Relaxed structures: CsMgAgSe2

One point defect at a time was put into CsMgAgSe2: Mg vacancy; Ag-on-Mg antisite. The perfect cell has 30 atoms. Its lattice was held, and the atoms relaxed.

CsMgAgSe2 (C2/m), relaxed in LDA (SIESTA):
{"group": "C2/m", "cell": {"a": 6.218, "b": 14.254, "c": 6.229, "beta": 90.0}, "sites": [["Ag", "4e", 0.25, 0.25, 0], ["Cs", "4i", 0.2498, 0, 0.7783], ["Mg", "4h", 0, 0.25, 0.5], ["Se", "8j", 0.25, 0.365, 0.7041]]}

A neutral Mg vacancy in CsMgAgSe2 (C2/m), 30-atom cell, relaxed in r2SCAN (VASP):
{"group": "C2", "cell": {"a": 14.423, "b": 14.737, "c": 9.101, "beta": 108.83}, "sites": [["Ag", "4c", 0.0748, 0.2485, 0.6507], ["Ag", "4c", 0.1101, 0.7693, 0.7935], ["Ag", "4c", 0.2189, 0.2524, 0.9517], ["Cs", "4c", 0.0013, 0.9983, 0.7432], ["Cs", "4c", 0.1639, 0.4977, 0.5975], ["Cs", "4c", 0.1856, 0.4916, 0.0915], ["Mg", "2a", 0, 0.2493, 0], ["Mg", "4c", 0.1574, 0.7535, 0.2975], ["Mg", "4c", 0.1795, 0.2462, 0.3397], ["Se", "4c", 0.004, 0.653, 0.1355], ["Se", "4c", 0.0256, 0.3529, 0.2452], ["Se", "4c", 0.1502, 0.1424, 0.0977], ["Se", "4c", 0.1566, 0.8312, 0.559], ["Se", "4c", 0.1686, 0.869, 0.0959], ["Se", "4c", 0.1912, 0.1445, 0.5807]]}

A neutral Mg vacancy in CsMgAgSe2 (C2/m), 30-atom cell, relaxed in PBEsol (VASP):
{"group": "C2", "cell": {"a": 14.121, "b": 14.536, "c": 8.956, "beta": 107.94}, "sites": [["Ag", "4c", 0.0746, 0.7485, 0.6469], ["Ag", "4c", 0.1129, 0.2727, 0.8029], ["Ag", "4c", 0.2153, 0.7521, 0.9447], ["Cs", "4c", 0.002, 0.5, 0.7411], ["Cs", "4c", 0.1661, 0.9942, 0.6005], ["Cs", "4c", 0.1859, 0.9914, 0.094], ["Mg", "2a", 0, 0.7486, 0], ["Mg", "4c", 0.1534, 0.2533, 0.2972], ["Mg", "4c", 0.1808, 0.7467, 0.3384], ["Se", "4c", 0.0005, 0.1497, 0.1361], ["Se", "4c", 0.0243, 0.8558, 0.2462], ["Se", "4c", 0.1514, 0.6385, 0.0968], ["Se", "4c", 0.1547, 0.3359, 0.5617], ["Se", "4c", 0.1656, 0.3702, 0.0902], ["Se", "4c", 0.1927, 0.6418, 0.5818]]}

A neutral Mg vacancy in CsMgAgSe2 (C2/m), 30-atom cell, relaxed in LDA (SIESTA):
{"group": "C2", "cell": {"a": 13.924, "b": 14.254, "c": 8.801, "beta": 108.53}, "sites": [["Ag", "4c", 0.0756, 0.249, 0.644], ["Ag", "4c", 0.1089, 0.7731, 0.8012], ["Ag", "4c", 0.2183, 0.2522, 0.9394], ["Cs", "4c", 0.003, 0.0056, 0.7372], ["Cs", "4c", 0.1647, 0.4937, 0.608], ["Cs", "4c", 0.19, 0.4871, 0.0956], ["Mg", "2a", 0, 0.2501, 0], ["Mg", "4c", 0.1463, 0.7517, 0.2942], ["Mg", "4c", 0.1828, 0.2485, 0.3404], ["Se", "4c", 0.0019, 0.6389, 0.8602], ["Se", "4c", 0.0238, 0.3606, 0.248], ["Se", "4c", 0.1518, 0.8413, 0.5586], ["Se", "4c", 0.1529, 0.1374, 0.0964], ["Se", "4c", 0.1565, 0.8729, 0.0863], ["Se", "4c", 0.1961, 0.1382, 0.5829]]}

A neutral Ag-on-Mg antisite in CsMgAgSe2 (C2/m), 30-atom cell, relaxed in r2SCAN (VASP):
{"group": "C2", "cell": {"a": 14.423, "b": 14.737, "c": 9.101, "beta": 108.83}, "sites": [["Ag", "2a", 0, 0.748, 0], ["Ag", "4c", 0.0759, 0.7434, 0.6589], ["Ag", "4c", 0.0811, 0.2511, 0.664], ["Ag", "4c", 0.2372, 0.7537, 0.9888], ["Cs", "4c", 0.0093, 0.0002, 0.7446], ["Cs", "4c", 0.162, 0.4975, 0.5894], ["Cs", "4c", 0.174, 0.5007, 0.0726], ["Mg", "2a", 0, 0.2519, 0], ["Mg", "4c", 0.1665, 0.7504, 0.3314], ["Mg", "4c", 0.1684, 0.2499, 0.3324], ["Se", "4c", 0.0182, 0.3569, 0.2358], ["Se", "4c", 0.0224, 0.637, 0.2413], ["Se", "4c", 0.1517, 0.863, 0.1082], ["Se", "4c", 0.154, 0.1479, 0.0942], ["Se", "4c", 0.1778, 0.8533, 0.5704], ["Se", "4c", 0.1817, 0.145, 0.567]]}

A neutral Ag-on-Mg antisite in CsMgAgSe2 (C2/m), 30-atom cell, relaxed in PBEsol (VASP):
{"group": "C2", "cell": {"a": 14.121, "b": 14.536, "c": 8.956, "beta": 107.94}, "sites": [["Ag", "2a", 0, 0.2476, 0], ["Ag", "4c", 0.0744, 0.2426, 0.6543], ["Ag", "4c", 0.0785, 0.751, 0.6601], ["Ag", "4c", 0.2266, 0.2532, 0.9708], ["Cs", "4c", 0.0092, 0.5007, 0.7442], ["Cs", "4c", 0.1623, 0.998, 0.5908], ["Cs", "4c", 0.175, 0.9998, 0.0726], ["Mg", "2a", 0, 0.7527, 0], ["Mg", "4c", 0.1658, 0.2502, 0.3259], ["Mg", "4c", 0.1686, 0.7497, 0.3349], ["Se", "4c", 0.0181, 0.8612, 0.2376], ["Se", "4c", 0.0205, 0.1335, 0.2387], ["Se", "4c", 0.1499, 0.3668, 0.1023], ["Se", "4c", 0.1556, 0.6456, 0.0942], ["Se", "4c", 0.176, 0.3564, 0.5672], ["Se", "4c", 0.1817, 0.6411, 0.5706]]}

A neutral Ag-on-Mg antisite in CsMgAgSe2 (C2/m), 30-atom cell, relaxed in LDA (SIESTA):
{"group": "C2", "cell": {"a": 13.924, "b": 14.254, "c": 8.801, "beta": 108.53}, "sites": [["Ag", "2a", 0, 0.747, 0], ["Ag", "4c", 0.0741, 0.7435, 0.6535], ["Ag", "4c", 0.0794, 0.2504, 0.6604], ["Ag", "4c", 0.2212, 0.7522, 0.9666], ["Cs", "4c", 0.0101, 0.0021, 0.7415], ["Cs", "4c", 0.1601, 0.4985, 0.5936], ["Cs", "4c", 0.1763, 0.4986, 0.0726], ["Mg", "2a", 0, 0.2528, 0], ["Mg", "4c", 0.1628, 0.7502, 0.3214], ["Mg", "4c", 0.1701, 0.2495, 0.3367], ["Se", "4c", 0.0182, 0.6272, 0.2386], ["Se", "4c", 0.019, 0.3648, 0.2392], ["Se", "4c", 0.1489, 0.8733, 0.1006], ["Se", "4c", 0.1564, 0.1419, 0.0935], ["Se", "4c", 0.1752, 0.8615, 0.564], ["Se", "4c", 0.1845, 0.1365, 0.5731]]}
